Relaxed surfaces of GdPt3Ge (P4mm)

Miller indices refer to the conventional cell with roughly a = 4.1 Å, c = 5.7 Å. A slab's termination, or an adsorbate's site, needn't be the most stable one. Unless it was free, the lattice is the bulk crystal's, which may come from another functional.

A (001) slab (4 Gd, 4 Ge and 12 Pt atoms), relaxed in RPBE with the first 12 atoms held:
20
Lattice="5.8278 0 0 0 5.8278 0 0 0 25.0782" pbc="T T F"
Gd 0 0 6.626
Gd 2.914 2.914 6.626
Pt 2.914 0 6.869
Pt 0 2.914 6.869
Pt 1.457 1.457 8.906
Pt 4.371 1.457 8.906
Pt 1.457 4.371 8.906
Pt 4.371 4.371 8.906
Ge 2.914 0 10.343
Ge 0 2.914 10.343
Gd 0 0 12.235
Gd 2.914 2.914 12.235
Pt 2.914 0 12.705
Pt 0 2.914 12.705
Pt 1.457 1.457 14.634
Pt 4.371 1.457 14.634
Pt 1.457 4.371 14.634
Pt 4.371 4.371 14.634
Ge 2.914 0 16.085
Ge 0 2.914 16.085

A (001) slab (4 Gd, 4 Ge and 12 Pt atoms), relaxed in RPBE with the first 12 atoms held:
20
Lattice="5.8278 0 0 0 5.8278 0 0 0 25.0782" pbc="T T F"
Ge 2.914 0 6.47
Ge 0 2.914 6.47
Pt 1.457 1.457 7.921
Pt 4.371 1.457 7.921
Pt 1.457 4.371 7.921
Pt 4.371 4.371 7.921
Pt 2.914 0 9.842
Pt 0 2.914 9.842
Gd 0 0 10.343
Gd 2.914 2.914 10.343
Ge 2.914 0 12.235
Ge 0 2.914 12.235
Pt 1.457 1.457 13.627
Pt 4.371 1.457 13.627
Pt 1.457 4.371 13.627
Pt 4.371 4.371 13.627
Pt 2.914 0 15.676
Pt 0 2.914 15.676
Gd 0 0 15.919
Gd 2.914 2.914 15.919

A (001) slab with C added as an adsorbate (1 C, 4 Gd, 4 Ge and 12 Pt atoms), relaxed in RPBE with the first 12 atoms held:
21
Lattice="5.8278 0 0 0 5.8278 0 0 0 25.0782" pbc="T T F"
Ge 2.914 0 6.47
Ge 0 2.914 6.47
Pt 1.457 1.457 7.921
Pt 4.371 1.457 7.921
Pt 1.457 4.371 7.921
Pt 4.371 4.371 7.921
Pt 2.914 0 9.842
Pt 0 2.914 9.842
Gd 0 0 10.343
Gd 2.914 2.914 10.343
Ge 2.914 0 12.235
Ge 0 2.914 12.235
Pt 1.434 1.48 13.644
Pt 4.34 1.485 13.663
Pt 1.429 4.402 13.663
Pt 4.36 4.381 13.674
Pt 2.856 0.058 15.624
Pt 5.776 2.965 15.686
Gd 5.755 0.048 16.03
Gd 2.865 2.987 16.03
C 2.155 0.758 17.176

A (001) slab with C added as an adsorbate (1 C, 4 Gd, 4 Ge and 12 Pt atoms), relaxed in RPBE with the first 12 atoms held:
21
Lattice="5.8278 0 0 0 5.8278 0 0 0 25.0782" pbc="T T F"
Ge 2.914 0 6.47
Ge 0 2.914 6.47
Pt 1.457 1.457 7.921
Pt 4.371 1.457 7.921
Pt 1.457 4.371 7.921
Pt 4.371 4.371 7.921
Pt 2.914 0 9.842
Pt 0 2.914 9.842
Gd 0 0 10.343
Gd 2.914 2.914 10.343
Ge 2.914 0 12.235
Ge 0 2.914 12.235
Pt 1.46 1.466 13.662
Pt 4.368 1.466 13.662
Pt 1.449 4.398 13.66
Pt 4.379 4.398 13.66
Pt 0 2.969 15.608
Pt 2.914 0.065 15.708
Gd 2.914 2.968 15.969
Gd 0 0.08 16.074
C 0 3.655 17.292

A (001) slab with C added as an adsorbate (1 C, 4 Gd, 4 Ge and 12 Pt atoms), relaxed in RPBE with the first 12 atoms held:
21
Lattice="5.8278 0 0 0 5.8278 0 0 0 25.0782" pbc="T T F"
Ge 2.914 0 6.47
Ge 0 2.914 6.47
Pt 1.457 1.457 7.921
Pt 4.371 1.457 7.921
Pt 1.457 4.371 7.921
Pt 4.371 4.371 7.921
Pt 2.914 0 9.842
Pt 0 2.914 9.842
Gd 0 0 10.343
Gd 2.914 2.914 10.343
Ge 2.914 0 12.235
Ge 0 2.914 12.235
Pt 1.462 1.452 13.664
Pt 4.366 1.452 13.664
Pt 1.462 4.376 13.664
Pt 4.366 4.376 13.664
Pt 0 2.914 15.596
Pt 2.914 0 15.723
Gd 0 0 16.006
Gd 2.914 2.914 16.006
C 0 2.914 17.402
